Relaxed surfaces of HgTe4Hf10Be4Si8Ta2 (Cmmm)

Miller indices refer to the conventional cell with roughly a = 3.7 Å, b = 40.7 Å, c = 7.3 Å. A slab's termination, or an adsorbate's site, needn't be the most stable one. Unless it was free, the lattice is the bulk crystal's, which may come from another functional.

A (010) slab (4 Be, 10 Hf, 1 Hg, 8 Si, 2 Ta and 4 Te atoms), relaxed in r2SCAN+rVV10 with the first 16 atoms held:
29
Lattice="3.6641 0 0 0 7.3408 0 0 0 32.9479" pbc="T T F"
Hf 0 0 11.527
Hf 0 3.67 11.576
Be 1.832 1.81 12.384
Be 1.832 5.531 12.384
Si 0 1.798 13.587
Si 0 5.543 13.587
Ta 1.832 0 14.281
Hf 1.832 3.67 14.287
Hf 0 1.815 16.29
Hf 0 5.525 16.29
Si 1.832 0 16.95
Si 1.832 3.67 16.964
Si 0 0 18.49
Si 0 3.67 18.477
Hf 1.832 1.815 19.15
Hf 1.832 5.525 19.15
Hg 0 0 7.315
Te 1.832 1.838 9.993
Te 1.832 5.503 9.993
Ta 0 0 21.158
Hf 0 3.67 21.154
Si 1.832 1.799 21.85
Si 1.832 5.542 21.85
Be 0 1.807 23.059
Be 0 5.534 23.059
Hf 1.832 0 23.899
Hf 1.832 3.67 23.86
Te 0 1.831 25.442
Te 0 5.509 25.442

A (112) slab (20 Be, 50 Hf, 5 Hg, 40 Si, 10 Ta and 20 Te atoms), relaxed in r2SCAN+rVV10:
145
Lattice="10.3726 0 0 1.2943 20.4817 0 0 0 27.2218" pbc="T T F"
Si 9.004 6.682 7.335
Si 3.952 6.684 7.383
Si 1.36 9.991 7.547
Si 6.526 9.952 7.571
Hf 1.23 7.357 7.657
Ta 6.431 7.385 7.794
Hf 3.897 9.274 7.798
Hf 9.053 9.284 7.772
Te 3.762 17.938 7.808
Te 8.974 18.023 7.827
Be 4.006 15.645 8.126
Be 9.112 15.739 8.106
Te 2.543 3.043 8.31
Te 7.738 3.02 8.328
Hg 4.996 0.278 8.364
Hf 6.348 16.694 8.442
Be 2.596 5.371 8.549
Be 7.721 5.355 8.514
Hf 1.145 16.673 8.455
Hf 5.169 4.596 8.653
Hf 10.356 4.589 8.69
Si 5.156 11.484 8.839
Si 10.359 11.422 8.877
Hf 2.593 11.936 9.239
Hf 7.747 11.928 9.216
Si 2.565 14.589 9.332
Si 7.695 14.594 9.267
Ta 5.151 14.031 9.545
Hf 10.336 14.004 9.49
Si 1.362 6.393 10.103
Si 6.506 6.377 10.107
Ta 3.921 7.1 10.128
Hf 9.108 7.1 10.122
Hf 1.341 9.103 10.263
Hf 6.508 9.081 10.254
Si 3.947 9.774 10.347
Si 9.131 9.781 10.335
Hg 2.587 0.14 10.673
Be 6.498 15.77 10.833
Hf 3.88 16.595 10.756
Hf 9.076 16.563 10.822
Be 1.335 15.76 10.85
Te 1.263 18.184 10.89
Te 6.484 18.182 10.898
Te 5.193 2.704 11.03
Te 10.369 2.698 11.03
Hf 2.606 4.204 11.107
Hf 7.792 4.209 11.127
Be 5.182 5.082 11.235
Be 10.418 5.086 11.267
Si 7.783 11.142 11.733
Si 2.598 11.162 11.743
Hf 5.179 11.823 11.749
Hf 10.386 11.812 11.782
Hf 7.782 13.81 11.95
Ta 2.598 13.824 11.951
Si 5.16 14.528 12.028
Si 10.396 14.509 12.07
Si 3.865 6.169 12.609
Si 9.108 6.154 12.666
Ta 1.299 6.873 12.704
Hf 6.488 6.877 12.715
Hf 3.882 8.861 12.848
Hf 9.09 8.856 12.872
Si 1.298 9.518 12.909
Si 6.487 9.534 12.917
Be 3.853 15.638 13.37
Be 9.082 15.621 13.424
Hf 6.475 16.438 13.47
Hf 1.276 16.486 13.461
Te 3.883 18.009 13.542
Hg 0 0 13.611
Te 9.055 18.002 13.567
Te 2.612 2.48 13.655
Te 7.784 2.472 13.68
Hf 5.192 4.043 13.752
Hf 10.391 3.996 13.761
Be 2.585 4.861 13.798
Be 7.814 4.843 13.851
Si 5.18 10.948 14.304
Si 10.369 10.964 14.313
Hf 2.576 11.625 14.35
Hf 7.785 11.621 14.374
Hf 5.179 13.604 14.507
Ta 10.368 13.609 14.517
Si 2.559 14.328 14.556
Si 7.802 14.313 14.613
Si 1.271 5.973 15.152
Si 6.506 5.954 15.194
Hf 3.885 6.672 15.272
Ta 9.069 6.658 15.271
Hf 1.281 8.67 15.44
Hf 6.488 8.659 15.473
Si 3.884 9.34 15.489
Si 9.069 9.32 15.479
Be 1.248 15.395 15.955
Be 6.485 15.399 15.987
Hf 3.875 16.272 16.094
Hf 9.061 16.278 16.115
Te 1.298 17.783 16.192
Te 6.474 17.777 16.192
Te 5.183 2.3 16.324
Te 10.404 2.297 16.332
Hf 2.591 3.918 16.4
Be 5.169 4.712 16.389
Be 10.332 4.721 16.371
Hf 7.787 3.886 16.465
Hg 9.08 20.341 16.549
Si 2.536 10.701 16.887
Si 7.72 10.708 16.875
Hf 5.159 11.401 16.968
Hf 10.326 11.378 16.959
Hf 2.559 13.382 17.1
Ta 7.746 13.381 17.094
Si 5.161 14.104 17.115
Si 10.305 14.089 17.119
Hf 1.331 6.478 17.732
Ta 6.516 6.451 17.676
Si 9.102 5.893 17.89
Si 3.972 5.888 17.955
Hf 9.074 8.545 17.983
Hf 3.92 8.554 18.006
Si 1.308 9.06 18.345
Si 6.511 8.998 18.383
Hf 1.311 15.893 18.532
Hf 6.497 15.886 18.569
Be 3.946 15.127 18.708
Be 9.071 15.111 18.673
Hf 5.319 3.788 18.78
Hf 10.522 3.809 18.766
Te 9.124 17.439 18.912
Te 3.929 17.461 18.894
Hg 6.671 20.203 18.858
Be 2.555 4.742 19.116
Be 7.66 4.836 19.096
Te 2.693 2.458 19.395
Te 7.905 2.544 19.414
Hf 7.77 11.208 19.424
Ta 5.236 13.097 19.428
Hf 2.614 11.198 19.45
Hf 10.437 13.124 19.565
Si 5.141 10.529 19.651
Si 10.307 10.49 19.675
Si 7.715 13.798 19.838
Si 2.663 13.8 19.887

A (010) slab (8 Be, 20 Hf, 2 Hg, 16 Si, 4 Ta and 8 Te atoms), relaxed in r2SCAN+rVV10:
58
Lattice="3.6641 0 0 0 14.6816 0 0 0 35.4406" pbc="T T F"
Hg 0 0 7.325
Te 1.832 1.836 9.996
Te 1.832 5.509 9.999
Te 1.832 9.172 9.999
Te 1.832 12.846 9.996
Hf 0 0 11.536
Hf 0 7.341 11.544
Hf 0 3.668 11.579
Hf 0 11.014 11.579
Be 1.832 1.806 12.384
Be 1.832 5.532 12.381
Be 1.832 9.15 12.381
Be 1.832 12.875 12.384
Si 0 1.797 13.59
Si 0 5.54 13.591
Si 0 9.142 13.591
Si 0 12.885 13.59
Ta 1.832 0 14.286
Hf 1.832 3.669 14.286
Ta 1.832 7.341 14.281
Hf 1.832 11.013 14.286
Hf 0 1.816 16.291
Hf 0 5.524 16.29
Hf 0 9.157 16.29
Hf 0 12.866 16.291
Si 1.832 7.341 16.948
Si 1.832 0 16.952
Si 1.832 3.67 16.963
Si 1.832 11.011 16.963
Si 0 0 18.492
Si 0 3.671 18.477
Si 0 7.341 18.488
Si 0 11.011 18.477
Hf 1.832 5.525 19.15
Hf 1.832 9.157 19.15
Hf 1.832 1.817 19.151
Hf 1.832 12.865 19.151
Ta 0 0 21.16
Hf 0 3.672 21.154
Ta 0 7.341 21.155
Hf 0 11.01 21.154
Si 1.832 1.801 21.849
Si 1.832 12.881 21.849
Si 1.832 5.544 21.85
Si 1.832 9.138 21.85
Be 0 1.809 23.06
Be 0 5.535 23.057
Be 0 9.147 23.057
Be 0 12.873 23.06
Hf 1.832 0 23.897
Hf 1.832 3.673 23.861
Hf 1.832 7.341 23.905
Hf 1.832 11.008 23.861
Te 0 1.832 25.442
Te 0 5.505 25.445
Te 0 9.177 25.445
Te 0 12.85 25.442
Hg 1.832 7.341 28.116

A (152) slab (20 Be, 50 Hf, 5 Hg, 40 Si, 10 Ta and 20 Te atoms), relaxed in r2SCAN+rVV10 with the first 44 atoms held:
145
Lattice="10.3726 0 0 -3.9009 21.444 0 0 0 26.7799" pbc="T T F"
Hg -0.018 3.136 11.864
Si 3.843 9.338 12.444
Si -1.29 9.322 12.494
Te 2.581 5.51 12.624
Te 7.756 5.514 12.612
Ta 1.277 9.991 12.679
Hf 6.463 9.997 12.68
Si -2.615 14.383 12.711
Si 2.571 14.396 12.715
Be 6.44 19.146 12.843
Hf -0.008 15.021 12.928
Hf 5.15 15.029 12.901
Be 1.29 19.135 12.877
Hf -0.018 6.974 13.082
Hf 5.168 7.021 13.097
Hf -1.321 19.911 13.104
Hf 3.865 19.957 13.119
Be 2.557 7.797 13.324
Hf -1.303 11.902 13.299
Hf 3.856 11.911 13.273
Be 7.78 7.786 13.358
Si 1.277 12.536 13.486
Si 6.463 12.549 13.49
Hf -2.615 16.934 13.52
Ta 2.571 16.94 13.522
Te 1.266 21.422 13.577
Te 6.464 21.418 13.588
Si 5.137 17.61 13.707
Si 0.004 17.594 13.757
Hg 7.766 2.352 14.336
Si 1.254 8.554 14.915
Si 6.494 8.538 14.966
Te -0.007 4.726 15.095
Te 5.167 4.73 15.084
Ta -1.312 9.207 15.15
Hf 3.874 9.213 15.152
Si -0.018 13.612 15.187
Si 5.168 13.599 15.183
Be -1.299 18.351 15.349
Be 3.852 18.362 15.314
Hf 2.561 14.245 15.373
Hf 7.776 14.237 15.4
Hf 6.463 19.127 15.576
Hf 1.277 19.173 15.591
Si -1.399 11.028 7.414
Si 3.918 11.018 7.474
Te 2.527 7.241 7.555
Te 7.71 7.23 7.556
Si -2.581 16.048 7.615
Si 2.636 15.968 7.587
Be 1.322 20.46 7.744
Hf 1.184 11.567 7.847
Be 6.568 20.379 7.763
Te -0.124 1.237 7.979
Te 5.078 1.303 8.014
Ta 6.391 11.593 8.02
Hf -0.041 16.513 8.043
Hf 5.175 16.529 8.053
Hf 5.134 8.68 8.224
Be 7.679 9.463 8.241
Si 6.443 14.145 8.234
Hf -0.053 8.677 8.255
Be 2.564 9.461 8.293
Si 1.27 14.141 8.278
Hf -1.447 21.31 8.294
Hf 3.728 21.291 8.307
Hf -1.353 13.541 8.389
Hf 3.877 13.516 8.405
Si -0.1 19.081 8.616
Hf 2.543 18.429 8.675
Ta -2.64 18.454 8.748
Si 5.143 19.062 8.688
Hg 2.388 3.857 9.283
Si 1.318 10.119 10.035
Si 6.464 10.098 10.034
Te -0.037 6.318 10.119
Te 5.152 6.305 10.119
Hf -1.307 10.788 10.214
Ta 3.883 10.776 10.219
Si 0.014 15.13 10.236
Si 5.198 15.14 10.244
Hf -2.612 15.803 10.421
Hf 2.597 15.783 10.434
Be -1.297 19.862 10.4
Be 3.91 19.852 10.419
Hf 2.572 7.771 10.542
Hf 6.465 20.671 10.532
Hf 7.763 7.775 10.561
Hf 1.278 20.642 10.577
Hf 1.288 12.71 10.802
Hf 6.45 12.708 10.764
Be 0.011 8.581 10.886
Be 5.151 8.571 10.852
Te 2.585 0.752 11.024
Te 7.757 0.762 11.022
Si -1.317 13.332 11.022
Si 3.872 13.309 11.021
Hf -0.011 17.694 11.049
Ta 5.172 17.7 11.06
Si 2.603 18.347 11.317
Si -2.633 18.365 11.286
Hf 2.573 6.263 15.613
Hf 7.762 6.231 15.66
Be 5.141 7.042 15.8
Be -0.067 7.059 15.784
Hf 1.252 11.135 15.764
Hf 6.459 11.119 15.778
Si -1.35 11.782 15.952
Si 3.834 11.795 15.959
Hf 5.157 16.142 15.977
Ta -0.031 16.15 15.971
Te -1.309 20.619 16.064
Te 3.888 20.619 16.074
Si -2.611 16.827 16.16
Si 2.533 16.824 16.154
Hg 5.252 1.607 17.029
Si -1.298 7.837 17.53
Ta 6.487 8.446 17.477
Hf 1.303 8.479 17.541
Si 3.947 7.818 17.598
Hf -0.026 13.408 17.795
Hf 5.204 13.383 17.81
Hf 0.11 5.595 17.854
Hf 5.287 5.565 17.86
Si 2.581 12.783 17.913
Si 7.779 12.776 17.95
Be 1.283 17.468 17.882
Be 6.545 17.465 17.946
Hf 3.91 18.255 17.935
Hf -1.284 18.249 17.969
Te 2.654 4.154 18.089
Hf -1.326 10.385 18.14
Hf 3.89 10.402 18.147
Te 7.872 4.197 18.153
Ta -2.541 15.332 18.168
Hf 2.664 15.363 18.335
Be 2.511 6.433 18.443
Be 7.643 6.496 18.426
Si 6.431 10.869 18.583
Si 1.213 10.953 18.608
Te 1.342 19.68 18.619
Te 6.515 19.703 18.615
Si -0.067 15.91 18.715
Si 5.249 15.9 18.774
Hg 2.866 0.833 19.32

A (132) slab (20 Be, 50 Hf, 5 Hg, 40 Si, 10 Ta and 20 Te atoms), relaxed in r2SCAN+rVV10:
145
Lattice="10.3726 0 0 3.883 20.8074 0 0 0 27.051" pbc="T T F"
Be 9.181 17.207 7.519
Be 3.928 17.288 7.491
Te 8.943 19.515 7.475
Te 3.792 19.588 7.503
Si 5.245 12.821 7.794
Si 10.4 12.905 7.818
Hf 6.333 18.173 7.961
Hf 11.534 18.208 7.954
Si 11.579 7.89 8.113
Si 6.525 7.89 8.17
Hf 2.568 13.412 8.191
Hf 7.783 13.427 8.2
Hg 7.591 1.407 8.319
Hf 3.79 8.473 8.49
Si 12.88 16.022 8.513
Te 5.119 4.148 8.614
Te 10.315 4.12 8.629
Si 9.05 11.074 8.618
Hf 5.152 15.373 8.634
Si 7.753 16.006 8.589
Ta 8.998 8.513 8.663
Si 3.878 11.076 8.662
Ta 10.344 15.41 8.707
Hf 11.628 10.49 8.832
Hf 6.485 10.467 8.851
Be 5.171 6.426 9.143
Be 10.286 6.415 9.093
Hf 2.549 5.637 9.183
Hf 7.74 5.639 9.151
Be 6.518 16.968 10.221
Be 11.686 16.987 10.205
Hf 9.071 17.808 10.242
Hf 3.889 17.769 10.296
Si 2.622 12.258 10.51
Si 7.807 12.271 10.523
Hg 5.183 0.991 10.618
Hf 5.204 12.927 10.647
Hf 10.369 12.951 10.636
Te 6.452 19.368 10.561
Te 11.684 19.371 10.575
Si 3.923 7.249 10.81
Si 9.072 7.226 10.816
Ta 6.49 7.922 10.926
Hf 11.671 7.932 10.922
Ta 7.785 14.902 11.081
Hf 12.97 14.893 11.069
Si 10.349 15.597 11.242
Te 2.571 3.459 11.278
Te 7.767 3.462 11.279
Hf 3.895 9.908 11.313
Hf 9.058 9.902 11.276
Si 5.213 15.567 11.274
Hf 5.18 4.959 11.539
Si 6.479 10.527 11.475
Si 11.661 10.55 11.472
Hf 10.368 4.96 11.564
Be 2.618 5.798 11.807
Be 7.757 5.796 11.779
Be 9.04 16.532 12.71
Be 3.901 16.503 12.754
Hf 11.667 17.323 12.907
Hf 6.467 17.362 12.902
Si 5.18 11.78 13.056
Si 10.368 11.763 13.059
Hf 2.59 12.42 13.2
Hf 7.755 12.437 13.18
Te 3.875 18.847 13.191
Te 9.078 18.861 13.173
Si 1.309 6.693 13.327
Si 6.441 6.715 13.278
Ta 3.868 7.4 13.45
Hg 2.589 0.485 13.526
Hf 9.058 7.402 13.465
Ta 5.193 14.377 13.601
Hf 10.375 14.375 13.586
Si 7.751 15.084 13.724
Si 12.992 15.062 13.773
Te 5.186 2.93 13.86
Te 10.355 2.916 13.878
Hf 11.678 9.34 13.871
Hf 6.471 9.357 13.851
Si 3.88 9.997 13.995
Si 9.065 10.013 13.992
Hf 2.594 4.415 14.149
Hf 7.766 4.454 14.144
Be 10.393 5.245 14.342
Be 5.159 5.274 14.297
Be 6.442 15.979 15.244
Be 11.676 15.981 15.272
Hf 3.88 16.818 15.512
Hf 9.065 16.817 15.487
Si 7.772 11.227 15.579
Si 2.581 11.25 15.576
Hf 5.166 11.869 15.738
Si 3.848 6.21 15.777
Si 9.084 6.18 15.809
Hf 10.375 11.875 15.775
Te 6.49 18.318 15.773
Te 11.666 18.315 15.772
Hf 6.463 6.884 15.982
Ta 11.648 6.875 15.97
Hf 7.762 13.844 16.129
Ta 12.943 13.855 16.125
Si 5.137 14.528 16.241
Si 10.361 14.551 16.235
Hf 3.857 8.85 16.404
Hf 9.064 8.826 16.415
Hg 14.25 20.786 16.433
Te 2.609 2.409 16.49
Te 7.749 2.406 16.476
Si 6.439 9.519 16.541
Si 11.626 9.506 16.528
Hf 5.171 4.008 16.755
Hf 10.362 3.969 16.809
Be 2.543 4.809 16.83
Be 7.747 4.79 16.846
Be 3.889 15.35 17.908
Hf 6.512 16.14 17.868
Hf 11.693 16.138 17.9
Be 9.147 15.362 17.958
Hf 2.575 11.309 18.2
Hf 7.805 11.287 18.219
Ta 9.089 6.367 18.344
Hf 3.908 6.404 18.417
Si 5.182 10.701 18.389
Si 10.383 10.703 18.433
Ta 10.435 13.264 18.388
Te 3.942 17.629 18.437
Te 9.118 17.657 18.422
Si 1.307 5.77 18.462
Si 6.553 5.755 18.538
Hf 5.271 13.304 18.561
Hg 11.842 20.37 18.732
Hf 11.65 8.35 18.851
Hf 6.493 8.365 18.86
Si 7.854 13.887 18.938
Si 12.908 13.887 18.881
Hf 2.727 3.604 19.09
Hf 7.899 3.569 19.097
Si 9.033 8.872 19.233
Si 3.815 8.956 19.257
Te 5.269 2.189 19.548
Be 10.252 4.57 19.532
Te 10.49 2.262 19.576
Be 5.133 4.489 19.56

A (111) slab (16 Be, 40 Hf, 4 Hg, 32 Si, 8 Ta and 16 Te atoms), relaxed in r2SCAN+rVV10 with the first 42 atoms held:
116
Lattice="8.2045 0 0 0.8182 20.5062 0 0 0 27.9661" pbc="T T F"
Si 6.568 10.693 11.646
Te 4.1 2.157 11.78
Ta 6.568 13.354 11.86
Be 4.131 4.54 11.987
Si 8.177 5.741 12.055
Hf 2.466 16.05 12.076
Hf 8.192 8.435 12.279
Hf 4.126 11.285 12.525
Hf 1.648 3.67 12.728
Si 4.141 13.979 12.749
Be 8.187 15.18 12.817
Ta 5.75 6.366 12.944
Te 8.218 17.563 13.023
Si 5.75 9.027 13.157
Si 1.648 10.549 13.279
Te 7.399 2.026 13.422
Hf 1.648 13.217 13.493
Be 7.369 4.411 13.598
Si 3.323 5.608 13.722
Hf 5.75 15.968 13.714
Hf 3.307 8.303 13.93
Hg 5.75 19.982 14.036
Hf 7.374 11.155 14.141
Si 7.358 13.85 14.35
Hf 4.932 3.49 14.358
Be 3.312 15.047 14.474
Hf 0.829 6.241 14.578
Te 3.282 17.432 14.65
Si 0.829 8.909 14.792
Si 4.932 10.431 14.914
Te 2.464 1.895 15.048
Ta 4.932 13.092 15.128
Be 2.494 4.278 15.255
Si 6.54 5.479 15.323
Hf 0.829 15.788 15.344
Hf 6.556 8.173 15.547
Hf 2.489 11.023 15.793
Hf 8.216 3.407 15.996
Si 2.505 13.717 16.017
Be 6.551 14.918 16.085
Ta 4.113 6.104 16.212
Te 6.581 17.301 16.291
Hg 8.633 20.33 7.496
Si 2.286 14.289 7.717
Te 6.305 17.421 7.706
Hf 2.386 11.673 7.771
Be 7.397 15.391 7.939
Hf 7.988 4.234 8.112
Si 4.095 9.583 8.093
Te 5.542 2.702 8.241
Si 8.171 10.871 8.191
Hf 4.033 6.911 8.285
Be 5.676 5.021 8.658
Si 1.569 6.082 8.678
Ta 8.226 13.377 8.861
Hf 3.995 16.138 8.872
Hf 1.624 8.761 9.06
Hf 5.749 11.501 9.278
Be 1.39 15.408 9.338
Si 5.814 14.165 9.386
Hf 3.275 4.081 9.541
Si 7.288 9.217 9.665
Te 1.68 17.724 9.682
Ta 7.382 6.552 9.764
Te 0.869 2.324 9.933
Si 3.298 10.798 10.019
Hf 3.268 13.446 10.232
Be 0.838 4.698 10.371
Hg 7.294 20.228 10.45
Si 4.949 5.919 10.515
Hf 7.334 16.213 10.455
Hf 4.906 8.6 10.646
Hf 0.799 11.407 10.87
Hf 6.549 3.768 11.016
Si 0.809 14.125 11.137
Be 4.96 15.255 11.158
Hf 2.455 6.507 11.322
Te 4.927 17.653 11.333
Si 2.45 9.177 11.535
Si 4.088 8.803 16.442
Si 8.23 10.281 16.538
Te 5.754 1.807 16.736
Hf 8.225 12.954 16.751
Be 5.721 4.204 16.913
Si 1.667 5.333 16.935
Hf 4.131 15.692 17.052
Hf 1.67 8.05 17.205
Hf 5.773 10.862 17.427
Hg 4.205 19.735 17.53
Hf 3.346 3.248 17.616
Si 5.73 13.543 17.558
Be 1.637 14.764 17.702
Hf 7.41 6.014 17.84
Si 7.377 8.663 18.053
Te 1.615 17.137 18.159
Ta 3.297 12.912 18.311
Te 0.801 1.732 18.395
Si 3.391 10.25 18.421
Hf 7.401 15.382 18.533
Be 1.087 4.048 18.738
Si 4.869 5.296 18.685
Hf 4.927 7.958 18.792
Hf 0.847 10.698 19.015
Hf 6.682 3.315 19.199
Ta 2.454 6.079 19.212
Si 0.899 13.376 19.393
Be 5.008 14.449 19.414
Hf 6.641 12.55 19.789
Te 5.115 16.778 19.81
Si 2.506 8.586 19.883
Si 6.58 9.877 19.98
Hf 2.692 15.208 19.965
Be 3.312 4.069 20.131
Hf 8.289 7.786 20.3
Te 4.376 2.026 20.355
Si 8.39 5.172 20.352
